Relaxed structures: I4/mmm SnF4(001) on Cmcm BaZnOS(010)

3 cells of SnF4(001) on 2 of BaZnOS(010), with [100] along [100]; the film is strained by +0.0% and −3.3% in the plane and +0.4% along its normal. The learned potential PET-MAD placed the film on the substrate, for up to three pairs of terminations. DFT then relaxed up to 6 Å on each side of the interface, with the rest of the substrate held and the rest of the film rigid, and the same atoms of each slab alone.

The interface (12 Ba, 60 F, 12 O, 12 S, 15 Sn and 12 Zn atoms), relaxed in r2SCAN+rVV10:
123
Lattice="3.932 0 0 0 12.1887 0 0 0 51.2" pbc="T T F"
S 1.965 1.525 6.635
S 1.965 7.619 6.635
Zn 3.93 1.521 7.803
Ba 1.967 4.568 7.803
Zn 3.93 7.616 7.803
Ba 1.967 10.662 7.803
O 3.928 3.073 9.097
O 3.929 6.058 9.086
O 3.928 9.168 9.097
O 3.929 12.152 9.086
Ba 1.97 1.526 10.441
Zn 0 4.57 10.385
Ba 1.97 7.62 10.441
Zn 0 10.664 10.385
S 1.966 4.571 11.58
S 1.966 10.665 11.58
S 0 1.524 13.033
S 0 7.618 13.033
Ba 0 4.571 14.144
Ba 0 10.665 14.144
Zn 1.966 1.524 14.252
Zn 1.966 7.618 14.252
O 1.966 0 15.516
O 1.966 3.047 15.516
O 1.966 6.094 15.516
O 1.966 9.142 15.516
Zn 1.966 4.571 16.78
Zn 1.966 10.665 16.78
Ba 0 1.524 16.887
Ba 0 7.618 16.887
S 0 4.571 17.999
S 0 10.665 17.999
S 1.966 7.621 19.396
S 1.967 1.525 19.535
Ba 1.966 4.554 20.589
Zn 0.001 7.621 20.58
Ba 1.966 10.687 20.589
Zn 0.001 1.526 20.793
O 0.001 6.086 21.827
O 0.001 9.156 21.83
O 0.001 0.034 22.084
O 0.001 3.017 22.082
Ba 1.967 7.621 23.137
Zn 0.001 4.637 23.226
Zn 0.001 10.605 23.229
Ba 1.967 1.528 23.502
S 1.966 4.816 24.404
S 1.966 10.425 24.411
F 0.003 7.62 25.173
F 0.003 0.279 25.372
F 0.003 2.782 25.376
F 1.971 7.62 26.937
F 0.005 5.573 26.993
F 0.005 9.666 26.991
Sn 0.005 7.619 27.108
F 1.974 3.422 27.216
Sn 0.008 3.526 27.159
Sn 0.009 11.713 27.15
F 1.974 11.832 27.215
F 0.01 1.526 27.575
F 0.007 7.622 28.994
F 0.008 11.504 29.043
F 0.007 3.738 29.05
F 1.974 5.662 29.129
F 1.974 9.582 29.13
F 1.975 1.532 29.156
F 0.008 1.531 31.029
Sn 1.974 1.529 31.03
F 1.973 3.56 31.03
F 0.008 5.594 31.029
Sn 1.974 5.592 31.03
F 1.973 7.623 31.03
F 0.008 9.657 31.029
Sn 1.974 9.655 31.03
F 1.973 11.686 31.03
F 1.973 1.529 32.934
F 0.008 3.56 32.943
F 1.973 5.592 32.934
F 0.008 7.623 32.943
F 1.973 9.655 32.934
F 0.008 11.686 32.943
F 0.007 1.529 34.849
Sn 0.008 3.56 34.848
F 1.974 3.562 34.847
F 0.007 5.592 34.849
Sn 0.008 7.623 34.848
F 1.974 7.625 34.847
F 0.007 9.655 34.849
Sn 0.008 11.686 34.848
F 1.974 11.688 34.847
F 1.974 1.529 36.762
F 0.007 3.56 36.753
F 1.974 5.592 36.762
F 0.007 7.623 36.753
F 1.974 9.655 36.762
F 0.007 11.686 36.753
F 0.008 1.531 38.666
Sn 1.974 1.529 38.667
F 1.973 3.56 38.667
F 0.008 5.594 38.666
Sn 1.974 5.592 38.667
F 1.973 7.623 38.667
F 0.008 9.657 38.666
Sn 1.974 9.655 38.667
F 1.973 11.686 38.667
F 1.972 1.53 40.562
F 1.972 5.593 40.562
F 1.972 9.656 40.562
F 0.004 3.56 40.689
F 0.004 7.623 40.689
F 0.004 11.686 40.689
F 0.008 1.523 42.61
Sn 0.004 3.552 42.583
F 1.97 3.564 42.588
F 0.008 5.586 42.61
Sn 0.004 7.615 42.583
F 1.97 7.627 42.588
F 0.008 9.648 42.61
Sn 0.004 11.678 42.583
F 1.97 11.69 42.588
F 3.928 3.553 44.463
F 3.928 7.615 44.463
F 3.928 11.678 44.463

The strained slab of I4/mmm SnF4(001) alone (60 F and 15 Sn atoms), relaxed in r2SCAN+rVV10:
75
Lattice="3.932 0 0 0 12.1887 0 0 0 33.6" pbc="T T F"
F 0.009 3.562 7.231
F 0.008 7.624 7.234
F 0.009 11.688 7.232
F 0.01 1.531 9.073
Sn 0.009 3.562 9.105
F 1.975 3.566 9.091
F 0.009 5.594 9.075
Sn 0.009 7.625 9.108
F 1.975 7.629 9.095
F 0.01 9.657 9.077
Sn 0.009 11.688 9.107
F 1.975 11.692 9.093
F 0.01 3.563 10.998
F 0.01 7.628 11.001
F 0.011 11.689 11
F 1.978 1.535 11.087
F 1.978 5.597 11.087
F 1.977 9.659 11.087
F 0.013 1.537 12.981
Sn 1.98 1.535 12.982
F 1.979 3.567 12.982
F 0.013 5.6 12.981
Sn 1.98 5.598 12.982
F 1.979 7.63 12.982
F 0.013 9.663 12.981
Sn 1.98 9.661 12.982
F 1.979 11.692 12.982
F 1.978 1.535 14.886
F 0.014 3.566 14.895
F 1.978 5.598 14.886
F 0.014 7.629 14.895
F 1.978 9.661 14.886
F 0.014 11.692 14.895
F 0.013 1.535 16.801
Sn 0.014 3.567 16.8
F 1.979 3.569 16.799
F 0.013 5.598 16.801
Sn 0.014 7.63 16.8
F 1.979 7.632 16.799
F 0.013 9.661 16.801
Sn 0.014 11.692 16.8
F 1.979 11.694 16.799
F 1.98 1.535 18.714
F 0.012 3.567 18.705
F 1.98 5.598 18.714
F 0.012 7.63 18.705
F 1.98 9.661 18.714
F 0.012 11.692 18.705
F 0.013 1.537 20.618
Sn 1.98 1.535 20.619
F 1.979 3.567 20.619
F 0.013 5.6 20.618
Sn 1.98 5.598 20.619
F 1.979 7.63 20.619
F 0.013 9.663 20.618
Sn 1.98 9.661 20.619
F 1.979 11.692 20.619
F 1.978 1.536 22.514
F 1.978 5.599 22.514
F 1.978 9.662 22.514
F 0.009 3.566 22.641
F 0.009 7.629 22.641
F 0.009 11.692 22.641
Sn 0.01 3.558 24.535
F 1.975 3.57 24.54
Sn 0.01 7.621 24.535
F 1.975 7.633 24.54
Sn 0.01 11.684 24.535
F 1.975 11.696 24.54
F 0.013 1.529 24.562
F 0.013 5.592 24.562
F 0.013 9.655 24.562
F 0.002 3.559 26.415
F 0.002 7.622 26.415
F 0.002 11.684 26.415
